Relaxed point defects in BaBiO3 (C2/m)

Each is one defect in a periodic cell, named by the atoms that it adds and removes. Nearby atoms may have rearranged, and its site needn't be the most stable one. Unless it was free, the lattice is the bulk crystal's, which may come from another functional.

Pb in place of one Bi atom (Ba12Bi11O36Pb, charge +1), loosely relaxed in r2SCAN:
60
Lattice="-10.6407 0 0.0011 -5.3204 -9.2256 0.0006 3.4624 0 10.1275" pbc="T T T"
Bi -10.636 -6.157 0.006
Pb -10.641 -0.004 0.003
O -8.687 -6.445 1.077
O -3.37 -3.283 1.092
O -8.706 -0.227 1.07
Ba -3.557 -6.174 1.286
Ba -8.865 -3.058 1.272
O -0.953 -1.45 1.348
Ba -3.521 -0.02 1.272
O -11.645 -7.609 1.39
O -5.926 -7.621 1.421
O -6.304 -4.568 1.358
O -11.218 -4.49 1.442
O -5.926 -1.42 1.436
Bi -12.434 -9.224 2.535
Bi -7.128 -6.164 2.527
Bi -1.786 -3.076 2.528
O -13.631 -7.806 3.626
O -8.326 -4.735 3.605
O -7.945 -7.773 3.72
O -2.615 -4.687 3.686
O -7.913 -1.613 3.666
O -2.981 -1.618 3.651
Ba -5.37 -9.225 3.77
Ba -10.692 -6.161 3.787
Ba -5.364 -3.079 3.774
O -10.852 -8.987 3.997
O -5.545 -5.939 3.973
O -10.86 -2.829 3.975
Bi -3.59 -6.154 5.065
Bi -8.907 -3.08 5.063
Bi -3.588 -0.007 5.066
O -1.642 -0.255 6.128
O -1.64 -6.404 6.153
O -6.951 -3.299 6.15
Ba -1.806 -3.078 6.345
Ba -7.139 -6.159 6.353
O -9.874 -4.56 6.435
O -4.554 -1.464 6.414
Ba -7.129 -0.008 6.355
O -9.525 -7.625 6.481
O -4.578 -7.628 6.457
O -4.173 -4.503 6.521
O 1.138 -1.435 6.509
Bi -10.712 -6.16 7.6
Bi -5.373 -3.076 7.599
Bi -0.062 -0.012 7.593
O -6.578 -7.814 8.682
O -1.277 -4.737 8.677
O -6.567 -1.616 8.713
O -0.858 -1.622 8.741
O -11.561 -7.78 8.778
O -6.201 -4.667 8.766
Ba -8.939 -3.066 8.845
Ba -8.975 -9.22 8.861
Ba -3.629 -6.177 8.851
O -9.133 -5.956 9.041
O -3.809 -2.798 9.047
O -3.792 -9.008 9.06
Bi -1.862 -3.081 10.119

Pb in place of one Bi atom (Ba26Bi25O78Pb, charge -1), relaxed in r2SCAN:
130
Lattice="8.7827 -3.0752 10.1269 -3.5892 -12.3008 5.0643 1.858 -9.2256 -10.128" pbc="T T T"
O 1.196 -10.796 -8.619
O 4.25 -10.722 -6.574
Ba 1.832 -9.202 -6.378
O 1.517 -12.298 -6.025
O 1.55 -6.147 -5.991
Bi 3.586 -12.293 -5.066
O 0.348 -15.37 -4.107
O 5.661 -12.284 -4.103
O 0.346 -9.225 -4.116
Ba -0.005 -18.448 -3.761
Ba 0.012 -12.3 -3.776
Ba 5.333 -9.215 -3.759
O 2.928 -16.871 -3.56
O 2.929 -13.874 -3.553
O 2.914 -10.726 -3.567
O 2.926 -7.727 -3.561
Bi 1.796 -15.377 -2.532
Bi 7.114 -12.292 -2.523
Bi 1.786 -9.224 -2.538
O 0.676 -20.026 -1.503
O 0.669 -16.877 -1.512
O 0.669 -13.877 -1.506
O 5.967 -13.791 -1.508
O 5.983 -10.797 -1.499
O 0.648 -10.729 -1.524
O 0.653 -7.728 -1.515
O 0.661 -4.589 -1.523
Ba 3.564 -18.452 -1.297
Ba -1.755 -15.408 -1.312
Ba 3.569 -12.295 -1.298
Ba 3.577 -6.159 -1.305
O 3.245 -15.372 -0.957
O 3.227 -9.221 -0.975
O 8.561 -12.278 -0.945
Bi -0.015 -18.452 -0.008
Bi 5.326 -15.368 0.003
Bi -0.005 -12.308 -0.003
Bi 10.636 -12.287 0.009
Bi 5.337 -9.224 0.009
Bi 0 -6.15 -0.009
O 7.403 -15.37 0.938
O 7.361 -9.233 0.927
O 2.094 -18.456 0.977
O 2.076 -12.304 0.958
O 2.079 -6.155 0.952
Ba 7.076 -18.447 1.307
Ba 1.752 -15.381 1.3
Ba 7.076 -12.267 1.311
Ba 1.758 -9.224 1.299
Ba 1.752 -3.063 1.294
O 4.668 -19.949 1.516
O -0.662 -16.879 1.499
O 4.672 -16.948 1.523
O -0.646 -13.884 1.509
O 4.653 -13.8 1.507
O 4.652 -10.8 1.513
O 10.003 -10.75 1.481
O -0.667 -10.725 1.503
O -0.659 -7.728 1.512
O 4.647 -7.651 1.505
O 4.662 -4.654 1.51
O -0.658 -4.561 1.491
Bi 3.535 -18.452 2.539
Bi -1.793 -15.384 2.523
Bi 8.848 -15.369 2.523
Bi 3.526 -12.3 2.533
Bi -1.792 -9.226 2.535
Pb 8.847 -9.226 2.531
Bi 3.526 -6.152 2.533
O 7.726 -16.859 3.537
O -2.904 -13.894 3.547
O 7.732 -20.028 3.566
O 2.396 -19.949 3.563
O 2.407 -16.95 3.568
O 7.725 -13.87 3.559
O 2.394 -13.802 3.554
O 2.394 -10.806 3.563
O 7.687 -10.75 3.58
O 7.691 -7.701 3.582
O 2.383 -7.646 3.551
O 2.405 -4.649 3.558
Ba 5.307 -21.526 3.793
Ba 5.31 -15.377 3.776
Ba -0.024 -12.309 3.762
Ba 5.328 -9.229 3.763
Ba -0.024 -6.146 3.761
O 4.976 -18.45 4.117
O -0.34 -15.392 4.103
O 4.974 -12.306 4.108
O -0.344 -9.224 4.114
O 4.973 -6.141 4.107
Bi 7.054 -12.29 5.049
Bi 7.051 -18.462 5.078
Bi 1.735 -15.382 5.067
Bi 1.732 -9.225 5.065
Bi 7.057 -6.163 5.053
O 3.805 -15.376 6.025
O -1.509 -12.309 6.022
O 3.807 -9.227 6.015
Ba 8.797 -9.226 6.335
Ba 3.491 -18.473 6.378
Ba 3.488 -12.303 6.368
Ba 3.487 -6.141 6.366
O 6.418 -20.001 6.548
O 6.38 -16.88 6.568
O 6.38 -13.892 6.591
O 1.059 -13.801 6.571
O 1.082 -10.805 6.578
O 6.372 -10.724 6.562
O 6.385 -7.723 6.574
O 6.366 -4.557 6.581
Bi 5.256 -15.382 7.603
Bi -0.062 -12.299 7.597
Bi 5.256 -9.224 7.594
O 4.123 -16.879 8.618
O 4.124 -13.888 8.637
O 4.121 -10.721 8.617
O 4.131 -7.724 8.625
Ba 1.711 -15.387 8.835
Ba 7.029 -12.304 8.821
Ba 7.042 -6.149 8.82
O 6.7 -15.383 9.19
O 1.385 -12.299 9.177
O 6.702 -9.219 9.174
Bi 3.464 -12.3 10.138
O 5.544 -18.473 11.07
O 5.544 -12.307 11.082
Ba 5.203 -15.377 11.436
O 2.801 -13.862 11.652
O 5.863 -13.803 13.681

One Bi vacancy (Ba12Bi11O36), relaxed in r2SCAN:
59
Lattice="3.4624 0 10.1275 -7.1783 0 10.1286 8.7827 -9.2256 10.1269" pbc="T T T"
Ba -0.027 0 3.451
Bi 1.731 -3.03 5.064
Bi -3.589 0 5.064
O -1.539 0 6.038
O 3.795 -3.176 6.08
O 1.007 -1.529 6.55
Bi -0.101 0 7.574
O 4.161 -4.639 8.742
O -1.237 -1.53 8.694
Ba -3.826 0 8.929
Ba 1.837 -2.856 8.959
O 1.381 0 8.975
Bi -1.858 -3.067 10.128
O 5.398 -6.167 11.077
O 0.077 -3.059 11.078
Ba 5.088 -2.856 11.296
O -5.097 0 11.281
Ba 0.11 0 11.327
O 2.764 -4.639 11.513
O 7.923 -7.54 11.594
O 2.602 -1.686 11.594
O -2.479 -1.53 11.562
Bi 6.939 -6.105 12.661
Bi 1.619 -3.121 12.662
Bi -3.615 0 12.682
O 0.539 -4.614 13.63
O 5.859 -4.612 13.63
O 5.852 -7.605 13.721
O 0.531 -1.62 13.722
O -4.723 -1.529 13.706
Ba 3.425 -6.138 13.873
Ba -1.895 -3.088 13.874
O 3.13 -3.176 14.175
O -2.177 0 14.218
O 1.937 -6.05 16.208
Ba 6.962 -6.138 16.509
Ba 1.642 -3.088 16.51
O 9.79 -7.696 16.677
O 4.535 -7.605 16.661
O -0.785 -1.62 16.662
O -0.792 -4.614 16.753
O 4.528 -4.612 16.753
Ba -3.689 0 16.805
Bi 3.448 -6.105 17.721
Bi -1.873 -3.121 17.722
O 7.546 -7.696 18.821
O 2.465 -7.54 18.789
O -2.856 -1.686 18.789
O 2.303 -4.586 18.87
Ba -0.021 -6.37 19.087
O 4.99 -6.167 19.305
O -0.331 -3.059 19.306
Bi 6.925 -6.159 20.255
Ba 3.23 -6.37 21.424
O 0.906 -4.586 21.641
O 6.303 -7.696 21.689
O 4.059 -7.696 23.833
O 1.272 -6.05 24.303
Bi 3.336 -6.195 25.319

One interstitial H atom (Ba8Bi8HO24), relaxed in r2SCAN with the lattice free:
41
Lattice="-3.5865 6.1609 5.0026 3.5956 6.1705 -5.0078 -10.8287 -0.0079 -0.1283" pbc="T T T"
H -1.885 6.325 -4.88
O -2.187 7.021 -4.238
O -5.266 6.311 -4.094
Ba 0.307 6.119 -3.653
O -8.186 7.524 -3.571
Bi -3.629 6.094 -2.564
O -4.263 8.026 -1.601
O -9.611 4.78 -1.517
O -7.356 2.797 -1.307
Ba -1.803 3.065 -1.321
O 0.618 7.991 -1.285
O 0.637 1.828 -1.223
O -4.912 4.937 -1.2
O -1.872 5.91 -1.162
Ba -7.247 6.239 -1.221
O -7.427 9.156 -1.212
Ba -1.812 9.335 -1.204
Bi -10.777 0.01 -0.121
Bi -5.369 3.074 -0.131
Bi -5.415 9.292 -0.05
Bi -0.034 6.151 -0.008
O -3.358 3.205 1.045
Ba -8.995 3.053 1.108
O -6.035 7.352 1.09
Ba -8.993 9.215 1.126
O -11.503 10.471 1.056
O -11.381 4.344 1.162
Ba -3.635 6.134 1.172
O -8.886 6.351 1.17
O -3.465 9.473 1.197
O -1.201 7.499 1.415
O -6.546 10.398 1.468
O -6.61 4.38 1.588
Bi -12.603 9.221 2.381
Bi -1.79 3.087 2.486
Bi -7.239 6.198 2.497
O -7.852 8.108 3.336
O -2.61 4.815 3.421
Ba -11.007 6.129 3.489
O -5.601 6.1 3.837
O -8.471 5.187 3.994

One O vacancy (Ba12Bi12O35, charge +2), loosely relaxed in r2SCAN:
59
Lattice="-10.6407 0 0.0011 -5.3204 -9.2256 0.0006 3.4624 0 10.1275" pbc="T T T"
Bi -5.314 -3.077 0.009
Bi -5.336 -9.169 0.059
O -8.729 -6.206 0.934
O -3.362 -3.013 1.021
O -8.624 -0.024 1.004
Ba -3.449 -6.068 1.301
Ba -8.876 -3.091 1.276
Ba -3.664 -0.032 1.298
O -11.392 -7.685 1.381
O -11.474 -4.655 1.369
O -6.006 -4.556 1.402
O -6.009 -1.511 1.39
O -0.654 -1.585 1.456
Bi -7.062 -6.241 2.487
Bi -1.788 -3.064 2.537
Bi -7.125 -0.003 2.521
O -8.147 -4.702 3.529
O -13.513 -7.717 3.607
O -2.872 -4.641 3.607
O -8.139 -1.549 3.628
O -8.295 -7.646 3.707
O -2.833 -1.567 3.688
Ba -10.652 -6.158 3.78
Ba -5.36 -3.103 3.765
Ba 0.045 -0.1 3.927
O -10.863 -3.118 4.028
O -5.558 -0.015 4.009
O -5.522 -6.146 4.084
Bi -8.878 -3.138 5.041
Bi -8.917 -9.216 5.059
Bi -3.595 -6.143 5.065
O -1.616 -6.071 6.12
O -6.96 -3.086 6.108
O -1.634 -0.001 6.097
Ba -7.159 -6.182 6.323
Ba -1.846 -3.061 6.352
O 0.959 -1.502 6.399
Ba -7.134 -0.016 6.363
O -9.638 -7.657 6.474
O -4.318 -7.71 6.505
O -9.569 -4.647 6.489
O -4.272 -4.591 6.516
O -4.398 -1.501 6.513
Bi -10.691 -6.148 7.59
Bi -5.398 -3.058 7.62
Bi -0.072 -0.001 7.614
O -11.752 -7.701 8.623
O -6.543 -7.693 8.697
O -1.07 -4.599 8.745
O -1.162 -1.495 8.723
Ba -8.957 -9.217 8.83
Ba -3.618 -6.1 8.753
O -6.48 -4.608 8.76
Ba -8.921 -3.063 8.847
O -6.541 -1.464 8.823
O -9.133 -6.153 9.112
O -3.778 -3.095 9.116
O 1.432 -0.001 9.147
Bi -7.172 -6.161 10.105

One O vacancy (Ba12Bi12O35, charge -2), loosely relaxed in r2SCAN:
59
Lattice="-10.6407 0 0.0011 -5.3204 -9.2256 0.0006 3.4624 0 10.1275" pbc="T T T"
Bi -10.493 0 0.012
O -8.538 -6.212 0.926
O -3.205 -3.004 0.918
Ba -8.906 -9.216 1.263
Ba -3.609 -5.899 1.387
Ba -8.924 -3.327 1.379
O -5.854 -1.49 1.419
O -11.173 -7.712 1.458
O -5.831 -7.622 1.516
O -0.488 -1.607 1.519
O -11.413 -4.611 1.625
O -6.099 -4.61 1.621
Bi -12.528 -9.223 2.386
Bi -7.108 -6.217 2.537
Bi -1.782 -3.003 2.532
O -8.236 -7.762 3.471
O -2.9 -1.449 3.455
O -13.537 -7.578 3.573
O -8.335 -4.864 3.596
O -3.016 -4.351 3.588
O -8.201 -1.661 3.572
Ba -10.709 -6.28 3.74
Ba -5.394 -2.932 3.734
Ba 0.022 -0.003 3.846
O -5.759 -0.007 3.931
O -5.696 -6.233 4.138
O -0.378 -2.989 4.138
Bi -3.571 0 5.015
Bi -3.6 -6.109 5.07
Bi -8.914 -3.12 5.067
O -6.901 -9.213 5.967
O -1.482 -6.053 6.014
O -6.804 -3.181 6.013
Ba -7.182 -0.002 6.239
Ba -7.162 -6.082 6.374
Ba -1.846 -3.162 6.367
O 1.172 -1.531 6.444
O -4.148 -7.693 6.453
O -9.59 -7.616 6.522
O -4.273 -1.619 6.51
O -9.537 -4.648 6.811
O -4.216 -4.591 6.805
Bi -10.719 -6.189 7.637
Bi -5.394 -3.047 7.631
Bi -0.039 -0.004 7.58
O -11.908 -7.757 8.483
O -6.575 -1.472 8.485
O -6.634 -7.606 8.604
O -1.327 -1.645 8.565
O -1.223 -4.807 8.739
O -6.542 -4.426 8.733
Ba -3.538 -0.011 8.68
Ba -3.578 -6.276 8.829
Ba -8.891 -2.948 8.823
O -9.379 -6.436 9.306
O -4.044 -2.818 9.296
O 1.691 -0.005 9.391
Bi -7.247 -6.181 10.119
Bi -1.915 -3.046 10.111

One O vacancy (Ba12Bi12O35, charge -1, atomic moments summing to 1 μB), loosely relaxed in r2SCAN:
59
Lattice="-10.6407 0 0.0011 -5.3204 -9.2256 0.0006 3.4624 0 10.1275" pbc="T T T"
Bi -10.69 -6.185 0.016
Bi -5.358 -3.047 0.012
O -8.569 -6.148 0.956
O -3.249 -3.096 0.964
Ba -8.893 -9.218 1.29
Ba -3.602 -5.947 1.371
Ba -8.921 -3.277 1.356
O -11.141 -7.696 1.495
O -5.895 -7.623 1.493
O -6.096 -4.601 1.541
O -0.577 -1.604 1.488
O -5.825 -1.51 1.456
O -11.401 -4.62 1.569
Bi -12.525 -9.223 2.376
Bi -7.11 -6.184 2.538
Bi -1.787 -3.038 2.538
O -8.186 -7.724 3.524
O -2.888 -1.504 3.505
O -13.571 -7.614 3.593
O -8.31 -4.784 3.599
O -2.971 -4.442 3.616
O -8.232 -1.63 3.582
Ba -5.367 -2.977 3.739
Ba -10.683 -6.251 3.752
Ba -0.014 -0.009 3.831
O -5.764 -0.009 3.949
O -5.657 -6.125 4.105
O -10.992 -3.058 4.115
Bi -3.599 -0.002 5.018
Bi -3.582 -6.109 5.065
Bi -8.899 -3.114 5.063
O -1.49 -6.063 6.02
O -6.809 -3.162 6.014
O -1.6 -0.007 6.025
Ba -12.502 -9.224 6.245
Ba -7.135 -6.105 6.374
Ba -1.816 -3.127 6.38
O -4.24 -7.677 6.496
O -9.606 -7.642 6.519
O -4.29 -1.584 6.509
O 1.113 -1.533 6.491
O -9.513 -4.679 6.781
O -4.184 -4.551 6.757
Bi -10.715 -6.196 7.632
Bi -5.389 -3.038 7.62
Bi -0.03 -0.003 7.58
O -11.948 -7.734 8.489
O -6.61 -1.497 8.495
O -1.156 -1.586 8.647
O -6.509 -7.671 8.663
O -1.178 -4.774 8.732
O -6.486 -4.464 8.717
Ba -3.508 -0.012 8.683
Ba -3.601 -6.219 8.834
Ba -8.917 -3 8.838
O -9.353 -6.489 9.275
O -4.006 -2.778 9.255
O 1.632 -0.003 9.331
Bi -12.379 -9.223 10.104

One O vacancy (Ba12Bi12O35, charge +1, atomic moments summing to 1 μB), loosely relaxed in r2SCAN:
59
Lattice="-10.6407 0 0.0011 -5.3204 -9.2256 0.0006 3.4624 0 10.1275" pbc="T T T"
Bi -5.31 -3.083 0.01
Bi -5.343 -9.147 0.066
O -8.706 -6.202 0.906
O -3.329 -2.979 0.995
O -8.598 -0.001 0.966
Ba -3.444 -6.074 1.295
Ba -8.897 -3.084 1.279
Ba -3.661 -0.024 1.31
O -11.347 -7.697 1.435
O -11.475 -4.641 1.375
O -5.918 -4.601 1.415
O -6 -1.505 1.409
O -0.644 -1.547 1.515
Bi -7.054 -6.247 2.488
Bi -1.796 -3.061 2.537
Bi -7.128 -0.008 2.513
O -8.153 -4.712 3.477
O -13.528 -7.731 3.554
O -2.935 -4.605 3.566
O -8.181 -1.54 3.569
O -8.317 -7.669 3.661
O -2.86 -1.572 3.671
Ba -10.644 -6.167 3.754
Ba -5.365 -3.106 3.766
Ba 0.048 -0.106 3.93
O -10.917 -3.142 4.044
O -5.591 -0.03 4.032
O -5.575 -6.14 4.13
Bi -8.876 -3.147 5.044
Bi -8.921 -9.223 5.058
Bi -3.595 -6.139 5.061
O -6.935 -9.194 6.082
O -1.546 -6.033 6.087
O -6.929 -3.048 6.075
Ba -7.157 -6.192 6.345
Ba -1.856 -3.068 6.363
O 0.977 -1.493 6.434
Ba -7.136 -0.015 6.367
O -9.645 -7.666 6.482
O -4.307 -7.718 6.543
O -4.239 -4.582 6.54
O -4.338 -1.506 6.532
O -9.514 -4.65 6.578
Bi -10.69 -6.149 7.591
Bi -5.393 -3.062 7.615
Bi -0.067 -0.001 7.617
O -11.838 -7.666 8.6
O -6.545 -7.714 8.694
O -6.525 -4.62 8.73
O -1.056 -4.606 8.731
O -1.165 -1.505 8.672
Ba -3.612 -6.089 8.755
Ba -8.923 -3.05 8.835
Ba -3.625 -0.002 8.821
O -6.561 -1.434 8.85
O -9.169 -6.244 9.123
O -3.79 -3.097 9.155
O 1.409 -0.02 9.178
Bi -7.172 -6.168 10.105
